Relaxed structures: KSrRhH6

Films of KSrRhH6 with (110) faces were cut to different thicknesses. Each has the bulk's composition, and bare surfaces. The in-plane lattice was held at the bulk's, and all atoms relaxed.

The (110) surface of KSrRhH6 (F-43m), 5.4 Å film, relaxed in HSE06:
18
Lattice="7.7417 0 0 0 5.4742 0 0 0 18.0609" pbc="T T F"
H 6.043 1.114 6.693
H 6.043 4.361 6.693
K 3.866 2.737 7.201
H 4.213 0 7.544
Rh 5.855 0 7.883
H 7.489 0 8.071
Sr 7.413 2.737 8.121
H 1.797 1.55 8.998
H 1.797 3.924 8.998
H 5.668 1.187 9.063
H 5.668 4.287 9.063
Sr 3.542 0 9.94
H 3.618 2.737 9.99
Rh 1.984 2.737 10.178
H 0.342 2.737 10.517
K 7.737 0 10.86
H 2.172 1.623 11.367
H 2.172 3.851 11.367

The (110) surface of KSrRhH6 (F-43m), 5.4 Å film, relaxed in PBEsol:
18
Lattice="7.665 0 0 0 5.42 0 0 0 18.0609" pbc="T T F"
H 5.973 1.1 6.687
H 5.973 4.32 6.687
K 3.821 2.71 7.237
H 4.159 0 7.551
Rh 5.797 0 7.893
H 7.44 0 8.067
Sr 7.352 2.71 8.108
H 1.779 1.515 8.993
H 1.779 3.905 8.993
H 5.612 1.195 9.068
H 5.612 4.225 9.068
Sr 3.52 0 9.953
H 3.608 2.71 9.994
Rh 1.964 2.71 10.168
H 0.326 2.71 10.51
K 7.653 0 10.824
H 2.141 1.61 11.374
H 2.141 3.81 11.374

The (110) surface of KSrRhH6 (F-43m), 5.4 Å film, relaxed in r2SCAN:
18
Lattice="7.7317 0 0 0 5.4671 0 0 0 18.0609" pbc="T T F"
H 6.022 1.115 6.681
H 6.022 4.352 6.681
K 3.857 2.734 7.218
H 4.2 0 7.551
Rh 5.847 0 7.875
H 7.486 0 8.053
Sr 7.417 2.734 8.101
H 1.803 1.543 9.005
H 1.803 3.924 9.005
H 5.669 1.191 9.056
H 5.669 4.276 9.056
Sr 3.551 0 9.96
H 3.62 2.734 10.008
Rh 1.981 2.734 10.186
H 0.334 2.734 10.51
K 7.723 0 10.843
H 2.156 1.619 11.38
H 2.156 3.848 11.38

The (110) surface of KSrRhH6 (F-43m), 5.4 Å film, relaxed in r2SCAN+D3(BJ)-ATM:
18
Lattice="7.6846 0 0 0 5.4339 0 0 0 18.0609" pbc="T T F"
H 5.978 1.113 6.671
H 5.978 4.321 6.671
K 3.821 2.717 7.225
H 4.164 0 7.557
Rh 5.812 0 7.867
H 7.452 0 8.037
Sr 7.385 2.717 8.087
H 5.64 1.19 9.049
H 1.797 1.527 9.012
H 1.797 3.907 9.012
H 5.64 4.244 9.049
Sr 3.542 0 9.974
H 3.61 2.717 10.024
Rh 1.97 2.717 10.194
H 0.322 2.717 10.504
K 7.664 0 10.836
H 2.136 1.604 11.39
H 2.136 3.83 11.39

The (110) surface of KSrRhH6 (F-43m), 8.1 Å film, relaxed in HSE06:
27
Lattice="7.7417 0 0 0 5.4742 0 0 0 20.7709" pbc="T T F"
H 5.905 1.133 6.571
H 5.905 4.341 6.571
K 3.836 2.737 7.377
H 4.196 0 7.661
H 7.522 0 7.739
Rh 5.847 0 7.758
Sr 7.434 2.737 7.948
H 5.748 1.203 8.929
H 5.748 4.271 8.929
H 1.964 1.584 9.189
H 1.964 3.89 9.189
K 0.074 0 10.385
Sr 3.917 0 10.385
H 0.268 2.737 10.385
Rh 1.949 2.737 10.385
H 3.582 2.737 10.385
H 1.964 1.584 11.582
H 1.964 3.89 11.582
H 5.748 1.203 11.842
H 5.748 4.271 11.842
Sr 7.434 2.737 12.823
Rh 5.847 0 13.013
H 7.522 0 13.032
H 4.196 0 13.11
K 3.836 2.737 13.394
H 5.905 1.133 14.2
H 5.905 4.341 14.2

The (110) surface of KSrRhH6 (F-43m), 8.1 Å film, relaxed in PBEsol:
27
Lattice="7.665 0 0 0 5.42 0 0 0 20.7709" pbc="T T F"
H 5.841 1.121 6.583
H 5.841 4.299 6.583
K 3.799 2.71 7.412
H 4.135 0 7.681
Rh 5.789 0 7.784
H 7.465 0 7.752
Sr 7.374 2.71 7.964
H 5.685 1.206 8.955
H 5.685 4.214 8.955
H 1.949 1.554 9.188
H 1.949 3.866 9.188
K 0.068 0 10.385
Sr 3.875 0 10.385
H 0.252 2.71 10.385
Rh 1.932 2.71 10.385
H 3.573 2.71 10.385
H 1.949 1.554 11.583
H 1.949 3.866 11.583
H 5.685 1.206 11.816
H 5.685 4.214 11.816
Sr 7.374 2.71 12.807
Rh 5.789 0 12.987
H 7.465 0 13.019
H 4.135 0 13.089
K 3.799 2.71 13.359
H 5.841 1.121 14.188
H 5.841 4.299 14.188

The (110) surface of KSrRhH6 (F-43m), 8.1 Å film, relaxed in r2SCAN:
27
Lattice="7.7317 0 0 0 5.4671 0 0 0 20.7709" pbc="T T F"
H 5.892 1.134 6.565
H 5.892 4.334 6.565
K 3.831 2.734 7.386
H 4.185 0 7.661
H 7.517 0 7.736
Rh 5.839 0 7.755
Sr 7.436 2.734 7.942
H 5.741 1.206 8.928
H 5.741 4.262 8.928
H 1.962 1.577 9.188
H 1.962 3.89 9.188
K 0.068 0 10.385
Sr 3.912 0 10.385
H 0.265 2.734 10.385
Rh 1.948 2.734 10.385
H 3.585 2.734 10.385
H 1.962 1.577 11.583
H 1.962 3.89 11.583
H 5.741 1.206 11.843
H 5.741 4.262 11.843
Sr 7.436 2.734 12.829
Rh 5.839 0 13.016
H 7.517 0 13.034
H 4.185 0 13.11
K 3.831 2.734 13.385
H 5.892 1.134 14.206
H 5.892 4.334 14.206

The (110) surface of KSrRhH6 (F-43m), 8.1 Å film, relaxed in r2SCAN+D3(BJ)-ATM:
27
Lattice="7.6846 0 0 0 5.4339 0 0 0 20.7709" pbc="T T F"
H 5.855 1.132 6.567
H 5.855 4.302 6.567
K 3.799 2.717 7.394
H 4.149 0 7.666
H 7.481 0 7.739
Rh 5.802 0 7.758
Sr 7.402 2.717 7.941
H 5.705 1.205 8.931
H 5.705 4.229 8.931
H 1.952 1.561 9.189
H 1.952 3.873 9.189
K 0.061 0 10.385
Sr 3.887 0 10.385
H 0.258 2.717 10.385
Rh 1.939 2.717 10.385
H 3.576 2.717 10.385
H 1.952 1.561 11.582
H 1.952 3.873 11.582
H 5.705 1.205 11.84
H 5.705 4.229 11.84
Sr 7.402 2.717 12.83
Rh 5.802 0 13.013
H 7.481 0 13.032
H 4.149 0 13.105
K 3.799 2.717 13.377
H 5.855 1.132 14.204
H 5.855 4.302 14.204

The (110) surface of KSrRhH6 (F-43m), 10.8 Å film, relaxed in HSE06:
36
Lattice="7.7417 0 0 0 5.4742 0 0 0 23.4809" pbc="T T F"
H 5.924 1.127 6.593
H 5.924 4.347 6.593
K 3.829 2.737 7.309
H 4.188 0 7.651
Rh 5.842 0 7.782
H 7.508 0 7.797
Sr 7.43 2.737 7.98
H 5.734 1.202 8.954
H 5.734 4.272 8.954
H 1.892 1.57 9.096
H 1.892 3.904 9.096
H 3.596 2.737 10.183
Sr 3.872 0 10.287
Rh 1.951 2.737 10.28
H 0.289 2.737 10.437
K 0.037 0 10.49
H 2.017 1.575 11.457
H 2.017 3.899 11.457
H 5.888 1.162 12.024
H 5.888 4.312 12.024
H 4.16 0 13.044
K 3.908 2.737 12.991
Rh 5.822 0 13.201
Sr 0.001 2.737 13.194
H 7.467 0 13.298
H 5.763 1.167 14.385
H 5.763 4.307 14.385
H 1.863 1.535 14.526
H 1.863 3.94 14.526
Sr 3.559 0 15.5
Rh 1.972 2.737 15.699
H 3.637 2.737 15.684
H 0.317 2.737 15.83
K 7.7 0 16.172
H 2.053 1.61 16.888
H 2.053 3.864 16.888

The (110) surface of KSrRhH6 (F-43m), 10.8 Å film, relaxed in PBEsol:
36
Lattice="7.665 0 0 0 5.42 0 0 0 23.4809" pbc="T T F"
H 5.857 1.115 6.619
H 5.857 4.305 6.619
K 3.79 2.71 7.368
H 4.128 0 7.687
Rh 5.784 0 7.822
H 7.454 0 7.823
Sr 7.369 2.71 8.006
H 5.673 1.207 8.993
H 5.673 4.213 8.993
H 1.88 1.537 9.116
H 1.88 3.883 9.116
H 3.582 2.71 10.202
Sr 3.838 0 10.316
Rh 1.932 2.71 10.299
K 0.037 0 10.497
H 0.268 2.71 10.454
H 1.991 1.549 11.483
H 1.991 3.871 11.483
H 5.824 1.161 11.998
H 5.824 4.259 11.998
H 4.101 0 13.027
K 3.87 2.71 12.984
Rh 5.764 0 13.182
Sr 0.006 2.71 13.165
H 7.414 0 13.278
H 5.713 1.173 14.365
H 5.713 4.247 14.365
H 1.841 1.503 14.488
H 1.841 3.917 14.488
Sr 3.537 0 15.475
Rh 1.951 2.71 15.659
H 3.621 2.71 15.658
H 0.296 2.71 15.794
K 7.622 0 16.113
H 2.024 1.595 16.862
H 2.024 3.825 16.862

The (110) surface of KSrRhH6 (F-43m), 10.8 Å film, relaxed in r2SCAN:
36
Lattice="7.7317 0 0 0 5.4671 0 0 0 23.4809" pbc="T T F"
H 5.907 1.128 6.588
H 5.907 4.339 6.588
K 3.825 2.734 7.33
H 4.177 0 7.657
Rh 5.834 0 7.781
H 7.504 0 7.792
Sr 7.43 2.734 7.973
H 5.73 1.205 8.955
H 5.73 4.262 8.955
H 1.897 1.563 9.107
H 1.897 3.904 9.107
H 3.597 2.734 10.203
Sr 3.874 0 10.304
Rh 1.948 2.734 10.292
H 0.282 2.734 10.437
K 0.036 0 10.483
H 2.005 1.57 11.473
H 2.005 3.897 11.473
H 5.871 1.164 12.008
H 5.871 4.303 12.008
H 4.148 0 13.044
K 3.902 2.734 12.998
Rh 5.814 0 13.189
Sr 0.008 2.734 13.177
H 7.462 0 13.278
H 5.763 1.17 14.374
H 5.763 4.297 14.374
H 1.864 1.529 14.526
H 1.864 3.938 14.526
Sr 3.564 0 15.507
Rh 1.968 2.734 15.7
H 3.638 2.734 15.689
H 0.311 2.734 15.824
K 7.69 0 16.151
H 2.041 1.606 16.893
H 2.041 3.861 16.893

The (110) surface of KSrRhH6 (F-43m), 10.8 Å film, relaxed in r2SCAN+D3(BJ)-ATM:
36
Lattice="7.6846 0 0 0 5.4339 0 0 0 23.4809" pbc="T T F"
H 5.867 1.126 6.596
H 5.867 4.308 6.596
K 3.795 2.717 7.349
H 4.141 0 7.671
Rh 5.797 0 7.789
H 7.468 0 7.798
Sr 7.394 2.717 7.977
H 5.695 1.204 8.964
H 5.695 4.23 8.964
H 1.891 1.547 9.119
H 1.891 3.887 9.119
H 3.586 2.717 10.219
Sr 3.853 0 10.316
Rh 1.937 2.717 10.304
H 0.272 2.717 10.441
K 0.034 0 10.484
H 1.99 1.554 11.484
H 1.99 3.88 11.484
H 5.832 1.163 11.996
H 5.832 4.271 11.996
H 4.115 0 13.04
K 3.876 2.717 12.997
Rh 5.779 0 13.177
Sr 0.011 2.717 13.165
H 7.428 0 13.262
H 5.733 1.17 14.362
H 5.733 4.264 14.362
H 1.852 1.513 14.517
H 1.852 3.921 14.517
Sr 3.552 0 15.504
Rh 1.955 2.717 15.692
H 3.625 2.717 15.683
H 0.299 2.717 15.81
K 7.637 0 16.132
H 2.025 1.591 16.885
H 2.025 3.843 16.885
